Relaxed structures from a DFT study of the Σ25 (534)[11-2] symmetric tilt grain boundary in bcc Nb

They can include metastable forms and reference structures, such as a clean host or a free molecule. Learned potentials proposed many of the starting structures, and made any amorphous part.

One form of the boundary (Nb52), relaxed in r2SCAN:
{"group": "P2_1", "cell": {"a": 5.478, "b": 24.453, "c": 7.2, "beta": 101.98}, "sites": [["Nb", "2a", 0.0197, 0.9638, 0.0445], ["Nb", "2a", 0.022, 0.2679, 0.7082], ["Nb", "2a", 0.053, 0.1656, 0.7831], ["Nb", "2a", 0.0536, 0.5814, 0.9109], ["Nb", "2a", 0.0822, 0.3732, 0.6524], ["Nb", "2a", 0.0999, 0.8443, 0.9958], ["Nb", "2a", 0.1144, 0.7096, 0.8957], ["Nb", "2a", 0.1284, 0.0583, 0.7499], ["Nb", "2a", 0.1589, 0.485, 0.618], ["Nb", "2a", 0.2002, 0.9448, 0.7146], ["Nb", "2a", 0.2107, 0.2713, 0.3721], ["Nb", "2a", 0.2124, 0.1549, 0.4394], ["Nb", "2a", 0.2404, 0.5975, 0.5809], ["Nb", "2a", 0.2624, 0.8291, 0.6669], ["Nb", "2a", 0.2644, 0.3867, 0.3048], ["Nb", "2a", 0.3027, 0.0413, 0.4005], ["Nb", "2a", 0.3075, 0.7127, 0.5755], ["Nb", "2a", 0.3371, 0.5025, 0.2687], ["Nb", "2a", 0.3778, 0.9289, 0.3657], ["Nb", "2a", 0.3844, 0.2838, 0.045], ["Nb", "2a", 0.4066, 0.146, 0.1123], ["Nb", "2a", 0.4098, 0.6142, 0.2322], ["Nb", "2a", 0.4417, 0.4053, 0.9784], ["Nb", "2a", 0.4562, 0.8213, 0.3341], ["Nb", "2a", 0.4751, 0.7198, 0.2345], ["Nb", "2a", 0.4835, 0.0222, 0.0683]]}

One form of the boundary (Nb54), relaxed in r2SCAN:
{"group": "P2_1", "cell": {"a": 5.478, "b": 25.366, "c": 7.2, "beta": 101.98}, "sites": [["Nb", "2a", 0.0051, 0.8768, 0.1717], ["Nb", "2a", 0.0338, 0.0737, 0.9116], ["Nb", "2a", 0.0412, 0.6764, 0.0502], ["Nb", "2a", 0.0679, 0.7752, 0.1185], ["Nb", "2a", 0.0706, 0.4839, 0.7874], ["Nb", "2a", 0.1049, 0.9649, 0.8693], ["Nb", "2a", 0.1192, 0.1671, 0.6063], ["Nb", "2a", 0.1194, 0.2792, 0.545], ["Nb", "2a", 0.1482, 0.5954, 0.7451], ["Nb", "2a", 0.177, 0.3904, 0.4803], ["Nb", "2a", 0.1865, 0.8504, 0.8205], ["Nb", "2a", 0.2076, 0.7198, 0.7257], ["Nb", "2a", 0.2086, 0.0575, 0.5654], ["Nb", "2a", 0.2533, 0.5029, 0.4514], ["Nb", "2a", 0.2861, 0.9467, 0.5364], ["Nb", "2a", 0.2942, 0.2922, 0.2177], ["Nb", "2a", 0.3124, 0.1579, 0.2794], ["Nb", "2a", 0.3345, 0.612, 0.416], ["Nb", "2a", 0.3521, 0.8348, 0.4929], ["Nb", "2a", 0.3565, 0.4091, 0.1541], ["Nb", "2a", 0.3901, 0.0389, 0.2348], ["Nb", "2a", 0.4004, 0.7228, 0.4053], ["Nb", "2a", 0.4314, 0.52, 0.1087], ["Nb", "2a", 0.4316, 0.2289, 0.9369], ["Nb", "2a", 0.4568, 0.3267, 0.8413], ["Nb", "2a", 0.4668, 0.9301, 0.1921], ["Nb", "2a", 0.4958, 0.1273, 0.9313]]}

One form of the boundary (Nb52), relaxed in r2SCAN:
{"group": "P2_1", "cell": {"a": 5.478, "b": 24.453, "c": 7.2, "beta": 101.98}, "sites": [["Nb", "2a", 0.0197, 0.5362, 0.0444], ["Nb", "2a", 0.022, 0.2321, 0.7082], ["Nb", "2a", 0.053, 0.3344, 0.7831], ["Nb", "2a", 0.0536, 0.9186, 0.9109], ["Nb", "2a", 0.0822, 0.1267, 0.6524], ["Nb", "2a", 0.0999, 0.6557, 0.9958], ["Nb", "2a", 0.1144, 0.7904, 0.8957], ["Nb", "2a", 0.1284, 0.4416, 0.7499], ["Nb", "2a", 0.1589, 0.0149, 0.6181], ["Nb", "2a", 0.2002, 0.5551, 0.7146], ["Nb", "2a", 0.2107, 0.2287, 0.3721], ["Nb", "2a", 0.2124, 0.3451, 0.4394], ["Nb", "2a", 0.2404, 0.9025, 0.5809], ["Nb", "2a", 0.2624, 0.6709, 0.6669], ["Nb", "2a", 0.2643, 0.1133, 0.3048], ["Nb", "2a", 0.3027, 0.4586, 0.4005], ["Nb", "2a", 0.3075, 0.7873, 0.5755], ["Nb", "2a", 0.3371, 0.9975, 0.2687], ["Nb", "2a", 0.3778, 0.571, 0.3657], ["Nb", "2a", 0.3844, 0.2162, 0.045], ["Nb", "2a", 0.4067, 0.354, 0.1123], ["Nb", "2a", 0.4098, 0.8857, 0.2322], ["Nb", "2a", 0.4416, 0.0947, 0.9784], ["Nb", "2a", 0.4563, 0.6787, 0.334], ["Nb", "2a", 0.4751, 0.7801, 0.2345], ["Nb", "2a", 0.4835, 0.4777, 0.0683]]}

One form of the boundary (Nb108), relaxed in r2SCAN:
108
Lattice="13.4862 -4.7681 0 2.6972 4.7681 0 0 0 25.3792" pbc="T T T"
Nb 11.89 -0.076 0.342
Nb 3.834 0.114 0.614
Nb 7.788 -2.325 0.804
Nb 2.498 2.545 1.053
Nb 6.489 0.233 1.423
Nb 14.625 0.174 1.365
Nb 10.498 -2.186 1.701
Nb 5.174 2.776 2.029
Nb 9.098 0.343 2.198
Nb 1.189 0.408 2.469
Nb 13.284 -1.97 2.732
Nb 7.806 2.894 2.856
Nb 11.819 0.457 3.027
Nb 3.812 0.671 3.483
Nb 7.715 -1.786 3.599
Nb 2.551 3.085 3.88
Nb 11.931 -4.073 4.077
Nb 6.46 0.757 4.248
Nb 10.435 -1.658 4.352
Nb 9.066 0.816 5.027
Nb 5.139 3.373 5.075
Nb 1.155 1.075 5.327
Nb 13.245 -1.367 5.394
Nb 5.154 -1.392 5.608
Nb 11.765 0.999 5.632
Nb 7.784 -1.354 6.583
Nb 3.79 1.119 6.684
Nb 11.969 -3.673 6.779
Nb 2.559 3.551 6.782
Nb 10.527 -1.277 6.937
Nb 6.546 1.224 6.908
Nb 13.538 -1.571 8.124
Nb 9.34 1.014 8.098
Nb 5.375 -1.203 8.215
Nb 12.141 0.962 8.156
Nb 1.384 0.854 8.295
Nb 5.326 3.249 8.549
Nb 11.025 -1.689 9.391
Nb 12.331 -4.249 9.502
Nb 6.9 0.809 9.476
Nb 2.845 2.948 9.74
Nb 8.238 -1.687 9.751
Nb 4.163 0.635 10.123
Nb 12.396 0.439 10.662
Nb 5.602 -1.886 10.785
Nb 13.735 -2.115 10.906
Nb 1.577 0.298 11.194
Nb 9.645 0.377 11.213
Nb 5.587 2.736 11.617
Nb 11.006 -2.21 11.947
Nb 7.013 0.218 12.118
Nb 15.081 0.055 12.319
Nb 2.93 2.442 12.638
Nb 8.315 -2.329 12.669
Nb 4.294 0.076 13.032
Nb 12.35 -0.114 13.304
Nb 8.395 2.325 13.493
Nb 13.686 -2.545 13.742
Nb 1.559 -0.174 14.055
Nb 9.694 -0.233 14.112
Nb 5.685 2.186 14.391
Nb 11.009 -2.776 14.719
Nb 7.086 -0.343 14.887
Nb 14.994 -0.408 15.158
Nb 2.899 1.97 15.421
Nb 8.378 -2.894 15.546
Nb 4.365 -0.457 15.717
Nb 12.371 -0.671 16.172
Nb 8.468 1.786 16.289
Nb 13.632 -3.085 16.57
Nb 4.253 4.073 16.766
Nb 9.723 -0.757 16.938
Nb 5.749 1.658 17.042
Nb 7.117 -0.816 17.717
Nb 11.044 -3.373 17.765
Nb 15.028 -1.075 18.017
Nb 2.939 1.367 18.084
Nb 4.418 -0.999 18.322
Nb 11.03 1.392 18.298
Nb 8.399 1.354 19.272
Nb 12.393 -1.119 19.374
Nb 13.625 -3.551 19.471
Nb 4.214 3.673 19.468
Nb 9.637 -1.224 19.597
Nb 5.657 1.277 19.627
Nb 4.043 -0.962 20.846
Nb 6.843 -1.014 20.788
Nb 2.646 1.571 20.813
Nb 10.809 1.203 20.905
Nb 14.8 -0.854 20.985
Nb 10.857 -3.249 21.239
Nb 5.159 1.689 22.081
Nb 9.283 -0.809 22.165
Nb 3.852 4.249 22.192
Nb 13.338 -2.948 22.43
Nb 7.945 1.687 22.441
Nb 12.02 -0.635 22.812
Nb 3.787 -0.439 23.352
Nb 10.581 1.886 23.475
Nb 2.448 2.115 23.596
Nb 6.539 -0.377 23.903
Nb 14.606 -0.298 23.883
Nb 10.596 -2.736 24.306
Nb 5.177 2.21 24.637
Nb 9.171 -0.218 24.808
Nb 1.102 -0.055 25.009
Nb 13.253 -2.442 25.328
Nb 7.869 2.329 25.359

One form of the boundary (Nb108), relaxed in r2SCAN:
108
Lattice="13.4862 -4.7681 0 2.6972 4.7681 0 0 0 25.3787" pbc="T T T"
Nb 15.083 0.054 0.251
Nb 7.015 0.217 0.452
Nb 11.009 -2.211 0.624
Nb 5.589 2.735 0.954
Nb 1.579 0.297 1.378
Nb 9.648 0.376 1.358
Nb 13.737 -2.116 1.665
Nb 5.605 -1.887 1.785
Nb 12.399 0.438 1.909
Nb 4.165 0.635 2.449
Nb 8.24 -1.687 2.82
Nb 2.847 2.947 2.831
Nb 12.333 -4.249 3.069
Nb 6.903 0.808 3.094
Nb 11.027 -1.69 3.18
Nb 5.327 3.248 4.022
Nb 1.384 0.852 4.276
Nb 13.539 -1.572 4.448
Nb 5.376 -1.204 4.355
Nb 12.142 0.961 4.415
Nb 9.341 1.014 4.472
Nb 10.526 -1.277 5.634
Nb 6.545 1.223 5.662
Nb 11.969 -3.673 5.793
Nb 2.558 3.551 5.789
Nb 3.79 1.118 5.886
Nb 7.784 -1.353 5.988
Nb 11.764 1 6.939
Nb 5.152 -1.392 6.962
Nb 13.243 -1.366 7.177
Nb 1.153 1.076 7.244
Nb 9.064 0.817 7.543
Nb 5.138 3.374 7.495
Nb 10.433 -1.657 8.219
Nb 6.458 0.758 8.322
Nb 11.929 -4.072 8.494
Nb 2.549 3.086 8.691
Nb 7.713 -1.785 8.971
Nb 3.81 0.672 9.088
Nb 11.816 0.458 9.544
Nb 7.803 2.894 9.714
Nb 13.282 -1.969 9.839
Nb 1.187 0.409 10.102
Nb 9.095 0.344 10.373
Nb 5.172 2.777 10.541
Nb 10.496 -2.185 10.869
Nb 6.486 0.234 11.147
Nb 14.622 0.175 11.206
Nb 2.495 2.546 11.518
Nb 7.785 -2.324 11.767
Nb 3.831 0.115 11.956
Nb 11.887 -0.075 12.229
Nb 13.251 -2.441 12.622
Nb 7.866 2.33 12.591
Nb 1.1 -0.054 12.941
Nb 9.168 -0.217 13.141
Nb 5.174 2.211 13.313
Nb 10.594 -2.735 13.644
Nb 6.536 -0.376 14.047
Nb 14.604 -0.297 14.067
Nb 2.446 2.116 14.354
Nb 10.579 1.887 14.474
Nb 3.785 -0.438 14.598
Nb 12.018 -0.635 15.138
Nb 13.337 -2.947 15.52
Nb 7.943 1.687 15.509
Nb 9.281 -0.808 15.784
Nb 3.851 4.249 15.759
Nb 5.157 1.69 15.869
Nb 10.856 -3.248 16.711
Nb 14.799 -0.852 16.966
Nb 10.808 1.204 17.044
Nb 4.041 -0.961 17.104
Nb 2.645 1.572 17.137
Nb 6.842 -1.014 17.162
Nb 5.657 1.277 18.323
Nb 9.638 -1.223 18.351
Nb 13.625 -3.551 18.479
Nb 4.214 3.673 18.482
Nb 12.394 -1.118 18.576
Nb 8.4 1.353 18.677
Nb 4.42 -1 19.628
Nb 11.032 1.392 19.651
Nb 15.03 -1.076 19.933
Nb 2.94 1.366 19.866
Nb 11.046 -3.374 20.184
Nb 7.119 -0.817 20.233
Nb 5.751 1.657 20.908
Nb 9.726 -0.758 21.011
Nb 4.255 4.072 21.184
Nb 13.634 -3.086 21.38
Nb 8.471 1.785 21.661
Nb 12.373 -0.672 21.777
Nb 4.367 -0.458 22.233
Nb 8.38 -2.894 22.403
Nb 2.901 1.969 22.529
Nb 14.997 -0.409 22.792
Nb 7.088 -0.344 23.062
Nb 11.012 -2.777 23.231
Nb 5.687 2.185 23.559
Nb 9.697 -0.234 23.837
Nb 1.561 -0.175 23.895
Nb 13.688 -2.546 24.207
Nb 8.398 2.324 24.456
Nb 12.352 -0.115 24.645
Nb 4.296 0.075 24.918
Nb 8.318 -2.33 25.28
Nb 2.933 2.441 25.312

One form of the boundary (Nb108), relaxed in r2SCAN:
108
Lattice="13.4862 -4.7681 0 2.6972 4.7681 0 0 0 25.4436" pbc="T T T"
Nb 13.788 -0.368 0.052
Nb 5.457 -0.228 0.083
Nb 4.104 2.242 0.487
Nb 9.78 -2.637 0.581
Nb 8.3 -0.107 1.001
Nb 2.881 4.649 1.011
Nb 6.804 2.414 1.449
Nb 12.449 -2.477 1.528
Nb 11.123 -0.001 1.939
Nb 2.78 0.138 1.965
Nb 6.931 -2.239 2.295
Nb 1.51 2.586 2.508
Nb 5.469 0.316 2.834
Nb 13.782 0.191 2.998
Nb 9.747 -2.138 3.311
Nb 4.15 2.81 3.394
Nb 8.275 0.427 3.584
Nb 13.622 -4.244 4.03
Nb 6.826 3.007 4.268
Nb 12.365 -1.894 4.452
Nb 11.033 0.501 4.676
Nb 2.824 0.706 4.748
Nb 6.961 -1.705 4.822
Nb 14.879 -1.565 5.588
Nb 5.409 0.887 5.727
Nb 13.601 0.811 5.885
Nb 9.571 -1.593 6.049
Nb 8.207 0.967 6.09
Nb 4.126 3.433 6.074
Nb 6.613 -1.196 7.289
Nb 2.639 1.309 7.341
Nb 13.324 -3.646 7.356
Nb 12.086 -1.225 7.37
Nb 10.713 1.101 7.403
Nb 3.836 -1.288 7.482
Nb 7.833 1.124 8.582
Nb 3.826 3.588 8.667
Nb 10.66 -3.604 8.842
Nb 9.279 -1.289 8.785
Nb 14.591 -1.308 9.05
Nb 5.081 1.002 9.037
Nb 6.474 -1.508 9.828
Nb 2.449 0.913 9.952
Nb 10.676 0.791 10.13
Nb 12.058 -1.595 10.325
Nb 6.42 3.161 10.547
Nb 13.272 -4.02 10.694
Nb 7.836 0.608 11.13
Nb 3.757 3.022 11.348
Nb 9.351 -1.89 11.46
Nb 13.424 0.449 11.758
Nb 5.058 0.523 11.938
Nb 14.637 -1.943 12.224
Nb 6.509 -2.025 12.422
Nb 10.726 0.228 12.804
Nb 2.396 0.368 12.773
Nb 12.079 -2.242 13.209
Nb 6.404 2.637 13.302
Nb 13.302 -4.649 13.733
Nb 7.884 0.107 13.723
Nb 9.38 -2.414 14.17
Nb 3.734 2.477 14.25
Nb 13.404 -0.138 14.686
Nb 5.06 0.001 14.661
Nb 9.253 2.239 15.017
Nb 14.673 -2.586 15.23
Nb 10.715 -0.316 15.555
Nb 2.402 -0.191 15.72
Nb 6.437 2.138 16.033
Nb 12.034 -2.81 16.115
Nb 7.909 -0.427 16.305
Nb 2.562 4.244 16.752
Nb 9.357 -3.007 16.99
Nb 3.818 1.894 17.174
Nb 5.15 -0.501 17.398
Nb 13.359 -0.706 17.469
Nb 9.222 1.705 17.544
Nb 1.304 1.565 18.31
Nb 10.775 -0.887 18.449
Nb 2.583 -0.811 18.607
Nb 12.058 -3.433 18.796
Nb 7.977 -0.967 18.812
Nb 6.612 1.593 18.771
Nb 9.571 1.196 20.01
Nb 13.544 -1.309 20.063
Nb 5.47 -1.101 20.125
Nb 4.098 1.225 20.092
Nb 2.859 3.646 20.078
Nb 12.348 1.288 20.204
Nb 8.351 -1.124 21.303
Nb 12.357 -3.588 21.389
Nb 6.904 1.289 21.507
Nb 5.523 3.604 21.564
Nb 11.102 -1.002 21.759
Nb 1.593 1.308 21.771
Nb 9.709 1.508 22.549
Nb 13.735 -0.913 22.674
Nb 5.508 -0.791 22.852
Nb 4.126 1.595 23.047
Nb 9.763 -3.161 23.269
Nb 2.911 4.02 23.416
Nb 8.347 -0.608 23.852
Nb 12.427 -3.022 24.07
Nb 6.832 1.89 24.181
Nb 2.759 -0.449 24.48
Nb 11.126 -0.523 24.66
Nb 1.546 1.943 24.945
Nb 9.674 2.025 25.144

The cleaved cell (Nb108), relaxed in r2SCAN:
108
Lattice="13.4862 -4.7681 0 2.6972 4.7681 0 0 0 38.4436" pbc="T T F"
Nb 6.394 -1.144 6.963
Nb 2.404 1.24 7.333
Nb 10.482 1.231 7.268
Nb 11.948 -1.09 7.686
Nb 6.432 3.436 7.654
Nb 13.274 -3.722 7.967
Nb 7.833 1.056 8.086
Nb 9.162 -1.375 8.468
Nb 3.821 3.417 8.454
Nb 13.283 1.024 8.842
Nb 5.091 0.849 8.878
Nb 14.588 -1.542 9.215
Nb 6.474 -1.612 9.479
Nb 2.416 0.737 9.859
Nb 10.568 0.709 9.872
Nb 11.941 -1.712 10.262
Nb 6.439 3.013 10.363
Nb 13.243 -4.2 10.707
Nb 7.813 0.534 10.836
Nb 3.732 2.86 11.234
Nb 9.274 -1.945 11.255
Nb 13.326 0.339 11.681
Nb 5.081 0.401 11.738
Nb 6.496 -2.095 12.157
Nb 14.596 -2.084 12.167
Nb 2.368 0.246 12.643
Nb 10.641 0.178 12.621
Nb 11.963 -2.318 13.109
Nb 6.408 2.552 13.099
Nb 7.861 0.045 13.487
Nb 15.963 0.003 13.606
Nb 9.288 -2.493 14.014
Nb 3.732 2.385 14.103
Nb 13.32 -0.211 14.547
Nb 5.055 -0.072 14.465
Nb 9.222 2.142 14.815
Nb 14.653 -2.688 15.086
Nb 10.641 -0.431 15.456
Nb 2.415 -0.268 15.569
Nb 11.981 -2.888 15.936
Nb 6.44 2.078 15.861
Nb 7.831 -0.497 16.073
Nb 2.576 4.169 16.625
Nb 9.31 -3.106 16.905
Nb 3.858 1.823 17.017
Nb 13.327 -0.811 17.249
Nb 5.166 -0.557 17.234
Nb 9.192 1.63 17.327
Nb 1.391 1.534 18.201
Nb 2.627 -0.863 18.444
Nb 12.117 -3.563 18.521
Nb 8.056 -1.031 18.563
Nb 10.859 -1.023 18.576
Nb 6.665 1.537 18.608
Nb 13.643 -1.229 19.83
Nb 9.663 1.238 19.785
Nb 5.529 -1.109 19.955
Nb 4.142 1.207 19.963
Nb 2.925 3.662 20.063
Nb 9.714 -3.433 20.156
Nb 12.368 -3.396 21.125
Nb 8.412 -1 21.089
Nb 6.928 1.384 21.349
Nb 5.536 3.713 21.413
Nb 11.133 -0.846 21.71
Nb 1.585 1.432 21.675
Nb 9.753 1.646 22.357
Nb 13.782 -0.765 22.475
Nb 5.531 -0.676 22.644
Nb 4.131 1.734 22.859
Nb 9.808 -3.014 23.119
Nb 2.919 4.153 23.279
Nb 8.378 -0.475 23.655
Nb 12.465 -2.879 23.903
Nb 6.862 1.999 23.995
Nb 2.78 -0.341 24.297
Nb 11.143 -0.355 24.526
Nb 1.556 2.064 24.784
Nb 9.703 2.168 24.981
Nb 5.512 -0.142 25.329
Nb 13.805 -0.23 25.375
Nb 4.13 2.299 25.744
Nb 9.787 -2.473 25.888
Nb 0.21 -0.024 26.265
Nb 8.326 0.007 26.31
Nb 6.872 2.477 26.688
Nb 12.47 -2.343 26.805
Nb 2.816 0.152 27.172
Nb 11.106 0.166 27.24
Nb 6.93 -2.133 27.627
Nb 1.563 2.627 27.74
Nb 5.533 0.324 28.064
Nb 13.779 0.379 28.224
Nb 9.697 -1.95 28.607
Nb 4.209 2.802 28.562
Nb 8.279 0.492 28.973
Nb 13.713 -4.24 29.248
Nb 6.879 2.931 29.546
Nb 12.431 -1.654 29.642
Nb 2.924 0.71 29.982
Nb 10.977 0.73 29.995
Nb 6.93 -1.611 30.358
Nb 15.116 -1.655 30.506
Nb 11.062 -3.741 30.779
Nb 5.523 0.761 30.777
Nb 4.194 3.301 31.127
Nb 9.596 -1.426 31.197
Nb 8.207 0.951 31.48

The cleaved cell (Nb108), relaxed in r2SCAN:
108
Lattice="13.4862 -4.7681 0 2.6972 4.7681 0 0 0 38.4436" pbc="T T F"
Nb 9.013 -0.612 6.761
Nb 6.447 -1 7.462
Nb 10.589 1.281 7.785
Nb 2.405 1.223 7.877
Nb 11.805 -1.252 8.191
Nb 3.646 -1.206 8.184
Nb 13.187 -3.762 8.533
Nb 7.838 1.206 8.667
Nb 3.752 3.458 9.018
Nb 9.163 -1.343 9.171
Nb 13.274 0.913 9.437
Nb 5.022 0.954 9.439
Nb 14.537 -1.577 9.814
Nb 6.472 -1.5 10.03
Nb 2.371 0.764 10.434
Nb 10.577 0.72 10.466
Nb 11.94 -1.748 10.847
Nb 6.41 3.098 10.891
Nb 13.188 -4.221 11.321
Nb 7.782 0.616 11.396
Nb 9.265 -1.922 11.832
Nb 3.696 2.883 11.83
Nb 13.296 0.325 12.278
Nb 5.042 0.456 12.304
Nb 6.477 -2.041 12.715
Nb 14.561 -2.097 12.794
Nb 10.627 0.214 13.198
Nb 2.339 0.261 13.243
Nb 11.925 -2.32 13.715
Nb 6.38 2.589 13.656
Nb 7.844 0.081 14.041
Nb 15.93 -0.009 14.227
Nb 9.255 -2.474 14.615
Nb 3.705 2.392 14.706
Nb 5.04 -0.038 15.033
Nb 13.28 -0.209 15.138
Nb 9.193 2.178 15.374
Nb 14.623 -2.698 15.704
Nb 10.599 -0.408 16.032
Nb 2.398 -0.262 16.164
Nb 6.424 2.109 16.434
Nb 11.939 -2.878 16.514
Nb 7.8 -0.465 16.64
Nb 2.545 4.164 17.237
Nb 9.277 -3.088 17.491
Nb 3.846 1.837 17.613
Nb 13.289 -0.806 17.827
Nb 5.153 -0.53 17.812
Nb 9.172 1.658 17.899
Nb 1.373 1.529 18.809
Nb 2.626 -0.849 19.037
Nb 12.092 -3.556 19.092
Nb 8.05 -0.995 19.137
Nb 10.848 -1.002 19.165
Nb 6.661 1.558 19.185
Nb 13.65 -1.216 20.402
Nb 9.663 1.263 20.365
Nb 5.535 -1.095 20.539
Nb 4.156 1.217 20.551
Nb 9.711 -3.414 20.732
Nb 2.934 3.667 20.652
Nb 12.385 -3.384 21.694
Nb 8.425 -0.995 21.67
Nb 6.946 1.38 21.926
Nb 5.555 3.711 22.003
Nb 11.142 -0.834 22.276
Nb 1.602 1.438 22.251
Nb 9.766 1.662 22.938
Nb 13.793 -0.755 23.048
Nb 5.555 -0.67 23.236
Nb 4.153 1.728 23.445
Nb 9.821 -2.998 23.688
Nb 2.937 4.151 23.846
Nb 8.397 -0.453 24.272
Nb 12.472 -2.87 24.462
Nb 6.889 2.014 24.593
Nb 2.795 -0.349 24.874
Nb 11.165 -0.332 25.098
Nb 1.568 2.051 25.347
Nb 9.722 2.179 25.581
Nb 13.809 -0.224 25.921
Nb 5.533 -0.137 25.935
Nb 4.148 2.3 26.32
Nb 9.784 -2.452 26.472
Nb 0.211 -0.04 26.817
Nb 8.349 0.041 26.917
Nb 6.918 2.465 27.294
Nb 12.467 -2.342 27.352
Nb 2.819 0.163 27.738
Nb 11.089 0.185 27.822
Nb 6.966 -2.086 28.261
Nb 1.546 2.632 28.27
Nb 5.579 0.351 28.673
Nb 13.785 0.354 28.758
Nb 4.205 2.797 29.132
Nb 9.699 -1.943 29.163
Nb 8.32 0.536 29.721
Nb 13.722 -4.233 29.788
Nb 6.874 3.038 30.055
Nb 12.375 -1.705 30.179
Nb 2.927 0.712 30.568
Nb 11.074 0.742 30.566
Nb 6.906 -1.653 30.913
Nb 15.065 -1.651 31.044
Nb 5.619 0.866 31.256
Nb 11.08 -3.834 31.359
Nb 9.586 -1.436 31.642
Nb 4.113 3.294 31.683
